Relaxed structures from a DFT study of Zn on Y's site in YAl3N4 (Cm)

They can include metastable forms and reference structures, such as a clean host or a free molecule. Learned potentials proposed many of the starting structures, and made any amorphous part.

A periodic cell (Al27N36Y8Zn, charge -1), relaxed in r2SCAN:
72
Lattice="0 -9.8123 0 9.1326 0 5.0285 -8.6343 -4.9061 5.0669" pbc="T T T"
N 0.141 -8.318 1.267
N 0.147 -4.906 1.285
N 0.142 -1.493 1.268
Al 1.818 -8.232 2.044
Al 1.819 -1.575 2.045
Al 1.838 -4.904 2.058
Al -1.307 -8.225 2.404
Al -1.317 -4.908 2.419
Al -1.308 -1.588 2.403
N 4.745 -8.187 3.448
N -1.194 -6.56 3.399
N 4.717 -4.909 3.419
N -1.192 -3.254 3.397
N 4.745 -1.63 3.447
N -1.217 -9.813 3.462
N 1.293 -8.181 3.94
N 1.287 -4.903 3.937
N 1.293 -1.625 3.941
N -4.642 -9.809 3.963
N -4.645 -6.522 3.982
N -4.643 -3.285 3.98
Al -5.523 -11.453 4.48
Al 0.401 -9.81 4.469
Al -5.524 -8.167 4.482
Al 6.372 -8.2 4.472
Al 0.406 -6.545 4.454
Al -5.597 -4.904 4.53
Al 6.34 -4.903 4.451
Al 0.406 -3.26 4.453
Al 6.373 -1.605 4.472
Y 3.223 -8.159 5.038
Y -2.688 -6.53 5.034
Y 3.217 -4.904 5.034
Y -2.686 -3.284 5.034
Y 3.225 -1.652 5.038
Y -2.715 -9.814 5.051
Y -8.615 -8.093 5.058
N -2.571 -11.463 6.389
N 3.351 -9.811 6.372
N -2.57 -8.165 6.389
N 3.339 -6.522 6.41
N -2.532 -4.907 6.407
N 3.34 -3.289 6.41
N -5.829 -11.461 6.52
N 0.099 -9.81 6.511
N -5.828 -8.16 6.522
N 6.016 -8.176 6.505
N 0.108 -6.541 6.504
N 6.023 -4.905 6.495
N 0.108 -3.266 6.505
N 6.017 -1.631 6.503
N -5.76 -4.904 6.561
Al -0.862 -11.451 7.137
Al 5.058 -9.81 7.121
Al -0.861 -8.169 7.136
Al 5.057 -6.536 7.136
Al 5.058 -3.274 7.134
Al -0.828 -4.905 7.187
Al -4.046 -11.467 7.513
Al 1.872 -9.815 7.499
Al -4.045 -8.162 7.513
Al 1.854 -6.516 7.54
Al -4.022 -4.909 7.515
Al 1.851 -3.302 7.536
N 2.01 -11.45 8.468
N 2.008 -8.182 8.47
N 1.894 -4.908 8.577
N -1.421 -11.445 9.003
N -1.42 -8.172 9.004
N -1.346 -4.902 9.043
Y 0.517 -11.532 10.082
Zn 0.444 -4.906 10.055

A periodic cell (Al27N36Y8Zn, charge +1), relaxed in r2SCAN:
72
Lattice="0 -9.8123 0 9.1326 0 5.0285 -8.6343 -4.9061 5.0669" pbc="T T T"
Y 0.038 -6.819 0.149
Y 0.039 -2.989 0.144
N 0.14 -4.903 1.142
N 0.144 -8.995 1.375
N 0.144 -0.818 1.373
Al 1.801 -4.905 2.024
Al 1.922 -8.35 2.116
Al 1.923 -1.46 2.117
Al -1.312 -4.904 2.309
Al -1.396 -11.275 2.462
Al -1.394 -8.345 2.459
N -1.102 -6.61 3.226
N -1.103 -3.199 3.227
N 4.749 -4.907 3.396
N 4.735 -8.202 3.467
N 4.735 -1.612 3.464
N -1.311 -9.81 3.626
N 1.301 -11.404 3.936
N 1.303 -8.222 3.936
N 1.296 -4.906 3.892
N -4.705 -9.811 4.018
N -4.608 -6.545 3.981
N -4.611 -3.264 3.98
Al 0.449 -6.562 4.396
Al 0.447 -3.25 4.396
Al -5.562 -11.476 4.488
Al 6.354 -8.2 4.468
Al -5.561 -8.147 4.489
Al -5.517 -4.906 4.514
Al 6.4 -4.905 4.463
Al 6.353 -1.612 4.468
Al 0.371 -9.812 4.553
Y -2.605 -6.567 4.959
Y 3.234 -4.906 5.02
Y -2.608 -3.25 4.959
Y 3.219 -11.421 5.076
Y 3.219 -8.203 5.077
Y -2.82 -9.815 5.201
N -2.536 -4.908 6.298
N -2.563 -11.529 6.433
N -2.564 -8.101 6.433
N 3.342 -6.535 6.396
N 3.34 -3.276 6.395
N -5.932 -11.52 6.52
N 3.289 -9.812 6.465
N 6.012 -8.211 6.513
N -5.931 -8.102 6.521
N 0.108 -6.541 6.452
N -5.664 -4.905 6.545
N 6.015 -4.904 6.486
N 0.11 -3.273 6.453
N 6.013 -1.6 6.511
N 0.081 -9.813 6.555
Al 5.053 -6.538 7.128
Al -0.847 -4.907 7.079
Al 5.051 -3.272 7.127
Al -0.841 -11.47 7.179
Al 5.002 -9.811 7.176
Al -0.842 -8.157 7.178
Al -4.043 -11.501 7.538
Al -4.044 -8.125 7.538
Al 1.849 -6.529 7.499
Al -3.954 -4.906 7.495
Al 1.848 -3.285 7.5
Al 1.802 -9.813 7.591
N 1.911 -11.488 8.55
N 1.912 -8.139 8.548
N 1.98 -4.908 8.517
N -1.399 -4.906 8.953
N -1.345 -11.477 9.071
N -1.345 -8.146 9.071
Zn 0.41 -4.902 9.621

A periodic cell (Al27N36Y8Zn, charge +3, atomic moments summing to 1.4 μB), relaxed in r2SCAN:
72
Lattice="0 -9.8123 0 9.1326 0 5.0285 -8.6343 -4.9061 5.0669" pbc="T T T"
Y 0.033 -2.913 0.167
N 0.168 -4.749 1.245
N 0.18 -8.266 1.3
Al 1.865 -4.898 2.041
Al 1.896 -8.2 2.077
Al -1.73 -11.304 2.375
Al -1.332 -8.189 2.407
Al -1.332 -4.871 2.352
Al 2.6 -1.622 2.36
N -1.175 -3.101 3.194
N -1.223 -9.831 3.37
N -1.198 -6.511 3.372
N 4.771 -4.973 3.439
N 4.536 -1.686 3.4
N 4.82 -8.213 3.509
N 1.399 -1.6 3.816
N 1.292 -8.187 3.904
N 1.277 -4.886 3.883
N -4.625 -9.82 4.021
N -4.621 -6.566 4.009
N -4.584 -3.326 4.033
N 7.248 -3.295 4.012
Al 0.464 -3.207 4.25
Al 0.423 -9.824 4.381
Al 0.424 -6.552 4.369
Al -5.485 -11.482 4.505
N 7.175 -10.006 4.512
Al -5.519 -8.2 4.515
Al 6.37 -4.954 4.489
Al -5.476 -4.943 4.531
Al 6.137 -1.862 4.55
Al 6.326 -8.097 4.634
Y 3.2 -8.183 5.034
Y 3.206 -4.952 5.013
Y -2.579 -3.34 5.008
Zn -8.163 -14.421 5.063
Y -8.565 -11.41 5.076
Y -2.66 -9.841 5.074
Y -2.663 -6.557 5.066
Y 3.177 -11.469 5.266
N 7.967 -0.753 5.425
N -2.545 -11.537 6.363
N -2.508 -8.19 6.418
N 3.348 -6.561 6.421
N 3.307 -3.408 6.446
N 0.171 -3.261 6.428
N -5.813 -11.466 6.538
N 0.097 -9.848 6.496
N 3.271 -9.733 6.457
N -5.752 -8.187 6.531
N 0.196 -6.595 6.47
N -2.38 -4.94 6.516
N 6.02 -4.933 6.502
N 5.721 -1.696 6.512
N 6.007 -8.176 6.559
N -5.657 -4.888 6.552
Al -0.597 -4.938 6.84
Al -0.843 -11.487 7.14
Al 4.946 -9.754 7.192
Al -0.81 -8.209 7.172
Al 5.051 -6.545 7.164
Al 4.986 -3.383 7.189
Al -3.996 -11.504 7.512
Al -3.974 -8.3 7.505
Al 1.892 -6.597 7.54
Al -3.901 -4.854 7.548
Al 1.854 -3.314 7.543
Al 1.805 -9.798 7.564
N 2.029 -11.484 8.474
N 1.915 -8.187 8.609
N 1.955 -4.97 8.573
N -1.369 -11.498 9.033

A periodic cell (Al27N36Y8Zn, atomic moments summing to 0.8 μB), relaxed in r2SCAN:
72
Lattice="0 -9.8123 0 9.1326 0 5.0285 -8.6343 -4.9061 5.0669" pbc="T T T"
Y 0.031 -6.674 0.02
Y 0.034 -3.135 0.019
N 0.145 -4.905 1.241
N 0.142 -8.435 1.301
N 0.142 -1.373 1.299
Al 1.86 -8.255 2.077
Al 1.831 -4.904 2.051
Al 1.86 -1.551 2.077
Al -1.351 -11.372 2.426
Al -1.352 -8.252 2.427
Al -1.323 -4.906 2.38
N -1.166 -6.565 3.347
N -1.164 -3.246 3.348
N 4.744 -8.19 3.45
N 4.729 -4.908 3.411
N 4.744 -1.628 3.449
N -1.239 -9.813 3.497
N 1.299 -8.191 3.942
N 1.293 -4.904 3.924
N 1.299 -1.617 3.943
N -4.659 -9.809 3.975
N -4.635 -6.528 3.984
N -4.636 -3.278 3.981
Al 0.423 -6.547 4.442
Al 0.423 -3.259 4.443
Al -5.531 -11.457 4.482
Al 0.396 -9.81 4.491
Al -5.53 -8.163 4.481
Al 6.366 -8.2 4.467
Al -5.574 -4.904 4.527
Al 6.357 -4.902 4.45
Al 6.367 -1.608 4.467
Y -2.66 -6.537 5.013
Y 3.224 -4.905 5.03
Y -2.661 -3.28 5.011
Y -2.741 -9.814 5.087
Y 3.227 -8.17 5.051
Y 3.229 -1.641 5.051
N -2.57 -11.482 6.397
N 3.334 -9.812 6.395
N -2.57 -8.148 6.398
N 3.333 -6.523 6.411
N -2.536 -4.907 6.381
N 3.333 -3.288 6.411
N -5.857 -11.472 6.522
N 0.091 -9.811 6.516
N 6.013 -8.182 6.505
N -5.859 -8.148 6.522
N 0.104 -6.541 6.487
N 6.017 -4.904 6.489
N 0.105 -3.269 6.489
N 6.013 -1.624 6.503
N -5.743 -4.903 6.559
Al -0.857 -11.456 7.144
Al 5.04 -9.81 7.133
Al -0.856 -8.168 7.144
Al 5.051 -6.533 7.133
Al 5.051 -3.275 7.132
Al -0.834 -4.905 7.159
Al -4.047 -11.474 7.516
Al 1.851 -9.816 7.511
Al -4.047 -8.155 7.516
Al 1.843 -6.516 7.525
Al -4.007 -4.909 7.51
Al 1.844 -3.301 7.526
N 1.979 -11.456 8.486
N 1.979 -8.175 8.483
N 1.906 -4.91 8.574
N -1.394 -11.451 9.02
N -1.391 -8.167 9.02
N -1.348 -4.903 9.024
Zn 0.438 -4.902 9.968

A periodic cell (Al27N36Y8Zn, charge +2, atomic moments summing to 0.8 μB), relaxed in r2SCAN:
72
Lattice="0 -9.8123 0 9.1326 0 5.0285 -8.6343 -4.9061 5.0669" pbc="T T T"
Y 0.037 -6.809 0.163
Y 0.039 -2.995 0.159
N 0.143 -4.902 1.134
N 0.151 -9.086 1.432
N 0.152 -0.727 1.433
Al 1.817 -4.904 2.015
Al 2.013 -8.33 2.112
Al 2.013 -1.48 2.111
Al -1.329 -4.903 2.295
Al -1.459 -11.286 2.485
Al -1.459 -8.337 2.482
N -1.109 -6.61 3.204
N -1.11 -3.199 3.209
N 4.758 -4.906 3.393
N 4.724 -8.202 3.466
N 4.724 -1.608 3.465
N -1.335 -9.81 3.626
N 1.284 -11.396 3.884
N 1.286 -8.227 3.885
N 1.296 -4.906 3.872
N -4.711 -9.81 4.005
N -4.608 -6.546 3.97
N -4.611 -3.262 3.969
Al 0.442 -6.555 4.372
Al 0.442 -3.257 4.372
Al -5.562 -11.474 4.476
Al 0.355 -9.811 4.543
Al 6.343 -8.188 4.469
Al -5.561 -8.148 4.475
Al -5.497 -4.906 4.503
Al 6.404 -4.904 4.46
Al 6.341 -1.622 4.47
Y -2.61 -6.567 4.96
Y 3.236 -4.906 5.015
Y -2.614 -3.248 4.962
Y 3.199 -11.421 5.077
Y 3.199 -8.207 5.077
Y -2.841 -9.813 5.213
N -2.529 -4.908 6.299
N -2.554 -11.531 6.433
N -2.556 -8.096 6.433
N 0.116 -6.541 6.436
N 3.334 -6.536 6.391
N 0.118 -3.272 6.437
N 3.333 -3.278 6.393
N -5.921 -11.517 6.511
N 0.087 -9.812 6.543
N 3.276 -9.814 6.46
N 6.001 -8.211 6.501
N -5.92 -8.104 6.511
N -5.641 -4.905 6.526
N 6.009 -4.904 6.475
N 6.002 -1.598 6.5
Al 5.045 -6.533 7.12
Al -0.84 -4.906 7.056
Al 5.044 -3.276 7.121
Al -0.833 -11.47 7.173
Al 4.986 -9.811 7.171
Al -0.835 -8.156 7.173
Al -4.024 -11.496 7.542
Al -4.025 -8.128 7.542
Al 1.845 -6.537 7.49
Al -3.939 -4.905 7.494
Al 1.844 -3.277 7.492
Al 1.796 -9.813 7.596
N 1.979 -4.908 8.531
N 1.899 -11.492 8.557
N 1.9 -8.135 8.555
N -1.393 -4.905 8.959
N -1.337 -11.48 9.072
N -1.337 -8.141 9.072
Zn 0.403 -4.903 9.567

A periodic cell (Al54N72Y17Zn, charge -1), relaxed in r2SCAN:
144
Lattice="-6.4205 -3.2708 -10.0826 -5.9223 -11.4476 0.0128 -11.8446 6.5415 0.0256" pbc="T T T"
Y -12.328 -8.232 -10.066
Y -12.311 -4.927 -10.066
Y -18.254 -3.22 -10.053
Y -12.311 -1.636 -10.067
Y -18.274 -9.802 -10.04
Y -18.276 -6.528 -10.048
N -12.189 -13.242 -8.782
N -18.117 1.797 -8.774
N -12.187 -9.89 -8.744
N -18.09 -8.163 -8.697
N -12.192 -6.576 -8.727
N -18.114 -4.878 -8.717
N -12.202 -3.28 -8.721
N -18.115 -1.556 -8.737
N -12.193 0 -8.713
N -15.439 -9.82 -8.592
N -9.528 -8.186 -8.617
N -15.438 -6.536 -8.591
N -21.368 -4.928 -8.586
N -9.533 -4.905 -8.615
N -15.451 -3.255 -8.596
N -9.53 -1.646 -8.614
N -15.449 0.027 -8.597
N -21.299 -8.174 -8.545
Al -10.487 -9.842 -7.993
Al -16.391 -8.177 -7.959
Al -22.355 -6.605 -7.989
Al -10.482 -6.548 -7.989
Al -16.412 -4.894 -7.969
Al -10.491 -3.276 -7.984
Al -16.418 -1.598 -7.978
Al -10.48 -0.011 -7.981
Al -16.44 1.707 -8.006
Al -7.726 -4.847 -7.673
Al -7.724 -1.698 -7.671
Al -13.662 -9.847 -7.626
Al -19.572 -8.169 -7.582
Al -13.671 -6.556 -7.614
Al -19.597 -4.901 -7.603
Al -13.682 -3.271 -7.611
Al -19.592 -1.606 -7.62
Al -13.682 0.009 -7.608
N -13.533 -11.49 -6.658
N -7.62 -6.504 -6.675
N -13.546 -8.202 -6.63
N -19.447 -6.528 -6.6
N -13.553 -4.917 -6.625
N -7.647 -3.271 -6.606
N -19.468 -3.249 -6.628
N -13.562 -1.634 -6.617
N -13.522 1.637 -6.613
N -11.04 -9.823 -6.115
N -16.952 -8.174 -6.084
N -11.048 -6.546 -6.112
N -16.969 -4.894 -6.099
N -11.064 -3.274 -6.113
N -16.975 -1.622 -6.107
N -5.12 -1.647 -6.135
N -11.038 -0.01 -6.105
N -16.978 1.648 -6.117
Al -11.929 -11.466 -5.621
Al -11.93 -8.188 -5.601
Al -17.847 -6.534 -5.565
Al -11.943 -4.913 -5.596
Al -17.861 -3.259 -5.585
Al -6.022 -3.268 -5.611
Al -11.945 -1.636 -5.593
Al -17.861 0.019 -5.609
Al -11.921 1.632 -5.585
Y -9.107 -9.817 -5.02
Y -15.03 -8.164 -4.989
Y -20.957 -6.535 -5.001
Y -9.104 -6.534 -5.047
Y -15.05 -4.906 -5.003
Y -9.142 -3.27 -5.017
Y -15.06 -1.651 -4.993
Y -9.096 -0.007 -5.042
Y -15.049 1.635 -5.034
N -8.954 -11.449 -3.662
N -8.983 -8.166 -3.69
N -8.988 -4.912 -3.672
N -8.983 -1.63 -3.671
N -14.905 0.004 -3.673
N -8.976 1.626 -3.683
N -14.897 3.266 -3.678
N -12.242 -8.175 -3.551
N -14.925 -6.522 -3.633
N -6.317 -6.533 -3.579
N -14.93 -3.29 -3.635
N -6.309 -3.268 -3.559
N -6.308 -0.004 -3.575
N -12.228 1.63 -3.551
N -18.151 -6.542 -3.535
N -12.242 -4.908 -3.548
N -18.159 -3.264 -3.545
N -12.245 -1.644 -3.547
Al -7.276 -8.173 -2.94
Al -13.214 -6.533 -2.904
Al -19.089 -4.906 -2.86
Al -7.277 -4.903 -2.937
Al -13.22 -3.282 -2.907
Al -7.273 -1.637 -2.937
Al -13.202 0.001 -2.926
Al -7.271 1.631 -2.938
Al -13.194 3.271 -2.926
Al -10.456 -8.179 -2.566
Al -10.469 -4.913 -2.562
Al -4.527 -3.265 -2.58
Al -10.468 -1.635 -2.563
Al -16.389 0.001 -2.559
Al -4.53 -0.001 -2.588
Al -10.46 1.635 -2.567
Al -16.409 -6.515 -2.506
Al -16.415 -3.297 -2.509
N -10.318 -9.821 -1.587
N -10.351 -6.547 -1.571
N -4.416 -4.901 -1.601
N -10.347 -3.274 -1.574
N -16.261 -1.625 -1.579
N -4.394 -1.625 -1.596
N -10.334 -0.002 -1.581
N -10.33 3.261 -1.589
N -16.371 -4.905 -1.47
N -7.845 -8.178 -1.076
N -7.843 -4.909 -1.066
N -7.831 -1.636 -1.063
N -13.761 0.001 -1.059
N -7.827 1.636 -1.067
N -13.765 3.273 -1.063
N -13.784 -6.526 -1.04
N -13.788 -3.283 -1.043
N -1.837 0.001 -1.046
Al -8.686 -9.844 -0.551
Al -8.726 -6.554 -0.552
Al -2.762 -1.603 -0.563
Al -8.721 0.002 -0.552
Al -8.73 3.274 -0.551
Al -14.732 -4.904 -0.49
Al -8.726 -3.273 -0.55
Al -14.656 -1.634 -0.542
Al -14.644 1.645 -0.548
Y -5.91 -8.31 0.007
Zn -0.05 0.004 -0.031
Y -11.83 3.406 0.016

A periodic cell (Al54N72Y17Zn, charge +1), relaxed in r2SCAN:
144
Lattice="-6.4205 -3.2708 -10.0826 -5.9223 -11.4476 0.0128 -11.8446 6.5415 0.0256" pbc="T T T"
Y -12.307 -11.825 -9.969
Y -18.22 0.376 -9.95
N -12.188 -10.028 -8.82
N -12.191 -6.617 -8.764
N -18.131 -4.835 -8.763
N -12.233 -3.29 -8.776
N -18.125 -1.422 -8.803
N -18.068 -8.155 -8.746
N -6.263 -4.101 -8.706
N -6.262 -2.441 -8.708
N -12.205 -0.007 -8.744
N -15.436 -9.837 -8.62
N -21.206 -8.174 -8.572
N -9.54 -8.207 -8.64
N -15.447 -6.528 -8.628
N -21.433 -4.999 -8.61
N -9.53 -4.891 -8.636
N -15.479 -3.224 -8.627
N -9.528 -1.673 -8.64
N -15.521 0.102 -8.627
Al -10.503 -9.881 -8.027
Al -16.38 -8.175 -7.999
Al -10.497 -6.571 -8.013
Al -16.425 -4.877 -8.006
Al -10.547 -3.282 -8.013
Al -16.437 -1.563 -8.012
Al -10.494 -0.01 -8.006
Al -22.239 -6.703 -7.937
Al -16.317 1.805 -7.944
Al -13.662 -9.891 -7.691
Al -13.682 -6.574 -7.663
Al -19.6 -1.571 -7.679
Al -19.499 -8.165 -7.59
Al -19.589 -4.895 -7.629
Al -7.828 -4.744 -7.619
Al -13.7 -3.27 -7.644
Al -7.824 -1.807 -7.62
Al -13.68 0.028 -7.624
N -13.487 -11.574 -6.767
N -7.573 -6.425 -6.779
N -13.535 -8.247 -6.694
N -13.569 -4.936 -6.667
N -19.475 -3.213 -6.685
N -13.58 -1.62 -6.658
N -19.45 -6.514 -6.626
N -13.528 1.643 -6.619
N -7.716 -3.276 -6.481
N -11.052 -9.845 -6.163
N -11.113 -3.279 -6.16
N -5.104 -1.683 -6.156
N -16.992 -1.603 -6.151
N -16.964 -8.17 -6.12
N -11.027 -6.559 -6.134
N -16.978 -4.88 -6.134
N -11.022 -0.012 -6.125
N -16.945 1.68 -6.124
Al -11.908 -11.491 -5.663
Al -11.93 -8.202 -5.641
Al -17.844 -6.524 -5.598
Al -11.959 -4.934 -5.633
Al -6.04 -3.271 -5.556
Al -17.868 -3.244 -5.632
Al -11.962 -1.628 -5.626
Al -17.836 0.044 -5.643
Al -11.912 1.63 -5.593
Y -9.119 -9.799 -5.069
Y -15.027 -8.168 -5.051
Y -9.058 -6.535 -5.089
Y -9.054 0.004 -5.09
Y -15.058 -4.905 -5.034
Y -9.261 -3.271 -4.954
Y -15.075 -1.644 -5.033
Y -15.016 1.632 -4.984
Y -15.016 4.886 -5.012
N -8.994 -11.436 -3.72
N -8.97 -8.163 -3.707
N -14.94 -6.541 -3.672
N -8.991 -4.95 -3.685
N -14.936 -3.276 -3.669
N -9 -1.588 -3.691
N -14.925 -0.03 -3.661
N -9.018 1.641 -3.714
N -12.254 -8.181 -3.594
N -18.166 -6.531 -3.568
N -6.315 -6.53 -3.608
N -12.249 -4.918 -3.581
N -18.166 -3.265 -3.584
N -6.312 -3.264 -3.557
N -12.251 -1.647 -3.581
N -6.334 -0.001 -3.619
N -12.252 1.627 -3.565
N -14.883 3.27 -3.635
Al -19.13 -4.896 -2.96
Al -7.294 -1.626 -2.955
Al -7.305 1.644 -2.973
Al -7.26 -8.172 -2.945
Al -13.222 -6.54 -2.948
Al -7.283 -4.91 -2.949
Al -13.217 -3.281 -2.944
Al -13.211 -0.02 -2.934
Al -13.17 3.271 -2.9
Al -10.47 -8.176 -2.611
Al -16.424 -6.533 -2.569
Al -10.474 -4.941 -2.574
Al -16.423 -3.275 -2.568
Al -4.545 -3.265 -2.584
Al -10.485 -1.616 -2.58
Al -4.558 0.004 -2.625
Al -10.495 1.641 -2.582
Al -16.408 -0.006 -2.549
N -10.333 -9.814 -1.619
N -10.333 -6.573 -1.586
N -4.406 -4.893 -1.607
N -10.349 -3.279 -1.621
N -4.406 -1.617 -1.616
N -10.363 0.005 -1.598
N -10.431 3.28 -1.555
N -16.312 -4.904 -1.547
N -16.349 -1.643 -1.531
N -7.764 -8.205 -1.051
N -13.79 -6.534 -1.083
N -7.837 -4.918 -1.083
N -13.789 -3.276 -1.079
N -7.855 -1.628 -1.091
N -13.783 -0.014 -1.064
N -1.9 0.001 -1.133
N -7.874 1.657 -1.1
N -13.685 3.292 -1.01
Al -8.723 -9.832 -0.593
Al -8.704 -6.574 -0.566
Al -8.733 -3.281 -0.583
Al -14.675 -1.645 -0.565
Al -2.796 -1.614 -0.594
Al -8.748 0.007 -0.579
Al -14.632 1.653 -0.553
Al -8.764 3.291 -0.589
Al -14.681 -4.902 -0.537
Zn -17.867 -4.908 -0.422
Y -11.851 -6.531 0.007
Y -5.902 -5.033 -0.005
Y -11.846 -3.233 -0.002
Y -5.923 -1.687 -0.016
Y -11.847 0.127 0.008
Y -5.931 1.633 -0.03

A periodic cell (Al54N72Y17Zn, atomic moments summing to 0.8 μB), relaxed in r2SCAN:
144
Lattice="-6.4205 -3.2708 -10.0826 -5.9223 -11.4476 0.0128 -11.8446 6.5415 0.0256" pbc="T T T"
Y -12.321 -11.651 -10.066
Y -18.236 0.206 -10.054
N -12.182 -13.382 -8.758
N -12.186 -9.934 -8.783
N -12.21 -3.284 -8.751
N -18.118 -1.513 -8.774
N -18.083 -8.161 -8.726
N -12.19 -6.587 -8.75
N -18.119 -4.865 -8.742
N -12.197 -0.003 -8.737
N -18.111 1.939 -8.747
N -15.437 -9.825 -8.614
N -21.274 -8.175 -8.562
N -9.531 -8.191 -8.635
N -15.44 -6.533 -8.616
N -21.389 -4.947 -8.604
N -9.529 -4.901 -8.63
N -15.46 -3.245 -8.62
N -9.527 -1.653 -8.631
N -15.472 0.048 -8.619
Al -10.489 -9.849 -8.014
Al -16.386 -8.176 -7.985
Al -22.299 -6.629 -7.969
Al -10.488 -6.554 -8.007
Al -16.414 -4.89 -7.995
Al -10.51 -3.277 -8.002
Al -16.423 -1.591 -8
Al -10.487 -0.008 -8.001
Al -16.384 1.732 -7.984
Al -13.663 -9.856 -7.659
Al -7.774 -4.82 -7.657
Al -7.77 -1.725 -7.657
Al -19.594 -1.599 -7.651
Al -19.546 -8.168 -7.596
Al -13.675 -6.56 -7.641
Al -19.593 -4.898 -7.621
Al -13.687 -3.271 -7.634
Al -13.681 0.013 -7.625
N -13.512 -11.512 -6.703
N -13.541 -8.214 -6.662
N -7.6 -6.482 -6.719
N -13.556 -4.922 -6.65
N -19.468 -3.238 -6.657
N -19.449 -6.523 -6.621
N -7.663 -3.272 -6.582
N -13.567 -1.631 -6.642
N -13.524 1.638 -6.63
N -11.041 -9.827 -6.141
N -16.955 -8.173 -6.11
N -11.039 -6.549 -6.13
N -16.97 -4.891 -6.123
N -11.078 -3.276 -6.138
N -5.106 -1.655 -6.146
N -16.977 -1.616 -6.133
N -11.032 -0.011 -6.124
N -16.96 1.658 -6.125
Al -11.916 -11.47 -5.639
Al -11.928 -8.19 -5.624
Al -17.845 -6.532 -5.589
Al -11.947 -4.919 -5.618
Al -17.859 -3.255 -5.613
Al -6.021 -3.268 -5.602
Al -11.949 -1.634 -5.615
Al -17.848 0.026 -5.626
Al -11.917 1.631 -5.603
Y -9.088 -6.533 -5.071
Y -9.082 -0.004 -5.071
Y -9.106 -9.814 -5.046
Y -15.028 -8.161 -5.022
Y -20.942 -6.541 -5.003
Y -15.05 -4.907 -5.026
Y -9.176 -3.27 -5.009
Y -15.061 -1.65 -5.016
Y -15.031 1.634 -5.025
N -8.962 -11.442 -3.684
N -8.98 -8.165 -3.709
N -14.932 -6.526 -3.655
N -8.988 -4.923 -3.689
N -14.936 -3.289 -3.654
N -8.988 -1.615 -3.691
N -14.91 -0.007 -3.68
N -8.988 1.631 -3.708
N -14.89 3.267 -3.673
N -12.246 -8.176 -3.575
N -18.154 -6.538 -3.556
N -6.316 -6.531 -3.601
N -12.246 -4.91 -3.568
N -18.159 -3.264 -3.568
N -6.309 -3.265 -3.571
N -12.248 -1.646 -3.57
N -6.313 -0.001 -3.598
N -12.235 1.627 -3.571
Al -7.271 -8.171 -2.958
Al -7.278 -4.903 -2.953
Al -7.28 -1.632 -2.956
Al -7.282 1.637 -2.963
Al -13.217 -6.534 -2.93
Al -19.097 -4.902 -2.899
Al -13.221 -3.282 -2.93
Al -13.203 -0.008 -2.941
Al -13.183 3.269 -2.932
Al -10.461 -8.177 -2.593
Al -10.471 -4.92 -2.579
Al -4.532 -3.264 -2.592
Al -10.474 -1.631 -2.583
Al -16.395 0.003 -2.571
Al -4.537 0.003 -2.609
Al -10.471 1.634 -2.59
Al -16.416 -6.519 -2.539
Al -16.421 -3.292 -2.54
N -10.318 -9.816 -1.606
N -10.345 -6.554 -1.589
N -4.411 -4.897 -1.614
N -10.347 -3.275 -1.602
N -16.291 -1.625 -1.578
N -4.393 -1.621 -1.611
N -10.343 -0.001 -1.603
N -10.362 3.261 -1.594
N -16.368 -4.905 -1.49
N -7.816 -8.181 -1.082
N -13.79 -6.528 -1.065
N -7.84 -4.91 -1.084
N -13.793 -3.282 -1.065
N -7.837 -1.632 -1.086
N -13.766 -0.004 -1.072
N -1.841 0.002 -1.075
N -7.841 1.643 -1.091
N -13.734 3.276 -1.058
Al -8.697 -9.839 -0.576
Al -8.719 -6.556 -0.569
Al -8.728 -3.273 -0.574
Al -14.659 -1.634 -0.561
Al -2.771 -1.607 -0.583
Al -8.729 0.003 -0.575
Al -14.639 1.646 -0.56
Al -8.737 3.276 -0.577
Al -14.717 -4.904 -0.515
Zn -5.987 -11.444 -0.13
Y -11.853 -6.533 0.018
Y -5.906 -4.979 -0.003
Y -11.853 -3.249 0.011
Y -5.902 -1.666 -0.005
Y -11.834 0.071 0.009
Y -5.903 1.634 -0.011
